Relaxed crystal structures

In2Mo3O12 (Pbcn), relaxed in r2SCANh:
{"group": "Pbcn", "cell": {"a": 13.334, "b": 9.651, "c": 9.746}, "sites": [["In", "8d", 0.119, 0.2492, 0.0367], ["Mo", "4c", 0, 0.975, 0.25], ["Mo", "8d", 0.1455, 0.3988, 0.3794], ["O", "8d", 0.0286, 0.3259, 0.4176], ["O", "8d", 0.057, 0.1286, 0.8752], ["O", "8d", 0.0916, 0.0808, 0.1742], ["O", "8d", 0.1406, 0.4212, 0.9043], ["O", "8d", 0.1742, 0.366, 0.2065], ["O", "8d", 0.2366, 0.3256, 0.487]]}

Tm4Mo4O11 (Pbam), relaxed in r2SCANh:
{"group": "Pbam", "cell": {"a": 10.516, "b": 15.603, "c": 5.584}, "sites": [["Tm", "4g", 0.0764, 0.0993, 0], ["Tm", "4g", 0.1856, 0.7766, 0], ["Tm", "4h", 0.0959, 0.2363, 0.5], ["Tm", "4h", 0.1154, 0.9229, 0.5], ["Mo", "4g", 0.0924, 0.4312, 0], ["Mo", "4h", 0.0835, 0.4395, 0.5], ["Mo", "8i", 0.1349, 0.5849, 0.2263], ["O", "4e", 0, 0, 0.2542], ["O", "4g", 0.0415, 0.6662, 0], ["O", "4g", 0.2471, 0.5137, 0], ["O", "4h", 0.0488, 0.6547, 0.5], ["O", "4h", 0.2329, 0.5233, 0.5], ["O", "8i", 0.0414, 0.8272, 0.2526], ["O", "8i", 0.1873, 0.3617, 0.2589], ["O", "8i", 0.223, 0.1749, 0.2358]]}

Li2Ti4O9 (P-3c1), relaxed in r2SCANh:
{"group": "P-3c1", "cell": {"a": 5.006, "c": 13.776}, "sites": [["Li", "4c", 0, 0, 0.1448], ["Ti", "4d", "1/3", "2/3", 0.0253], ["Ti", "4d", "1/3", "2/3", 0.3122], ["O", "6f", 0.3408, 0, 0.25], ["O", "12g", 0.0255, 0.3839, 0.9186]]}

Li2Ti4O9 (C2/m), relaxed in r2SCANh:
{"group": "C2/m", "cell": {"a": 17.35, "b": 3.751, "c": 11.88, "beta": 106.79}, "sites": [["Li", "4i", 0.4671, 0, 0.7006], ["Li", "4i", 0.4244, 0, 0.9188], ["Ti", "4i", 0.3826, 0, 0.1368], ["Ti", "4i", 0.3486, 0, 0.3796], ["Ti", "4i", 0.2981, 0, 0.6029], ["Ti", "4i", 0.2544, 0, 0.831], ["O", "4i", 0.4782, 0, 0.1196], ["O", "4i", 0.4277, 0, 0.3153], ["O", "4i", 0.3863, 0, 0.5447], ["O", "4i", 0.346, 0, 0.7577], ["O", "4i", 0.3256, 0, 0.9699], ["O", "4i", 0.2714, 0, 0.2029], ["O", "4i", 0.232, 0, 0.4219], ["O", "4i", 0.1869, 0, 0.6405], ["O", "4i", 0.1493, 0, 0.8599]]}

SrZn2O3 (Immm), relaxed in r2SCANh:
{"group": "Immm", "cell": {"a": 3.314, "b": 4.251, "c": 10.411}, "sites": [["Sr", "2a", 0, 0, 0], ["Zn", "4i", 0, 0, 0.3118], ["O", "2c", 0.5, 0.5, 0], ["O", "4j", 0.5, 0, 0.1988]]}

SrZn2O3 (Cmc21), relaxed in r2SCANh:
{"group": "Cmc2_1", "cell": {"a": 10.497, "b": 5.999, "c": 5.371}, "sites": [["Sr", "4a", 0, 0.7, 0.27], ["Zn", "8b", 0.1754, 0.1699, 0.2859], ["O", "8b", 0.1977, 0.1295, 0.6464], ["O", "4a", 0, 0.2907, 0.2432]]}

SrO (P63/mmc), relaxed in r2SCANh:
{"group": "P6_3/mmc", "cell": {"a": 4.264, "c": 5.137}, "sites": [["Sr", "2c", "1/3", "2/3", 0.25], ["O", "2d", "1/3", "2/3", 0.75]]}

Pb2Cd3O7 (Cmc21), relaxed in r2SCANh:
{"group": "Cmc2_1", "cell": {"a": 19.821, "b": 5.665, "c": 5.779}, "sites": [["Pb", "8b", 0.1029, 0.2494, 0], ["Cd", "4a", 0, 0.2399, 0.4511], ["Cd", "8b", 0.1994, 0.248, 0.5575], ["O", "4a", 0, 0.3779, 0.0772], ["O", "8b", 0.0743, 0.0683, 0.685], ["O", "8b", 0.1351, 0.4428, 0.3004], ["O", "8b", 0.2029, 0.1241, 0.9286]]}
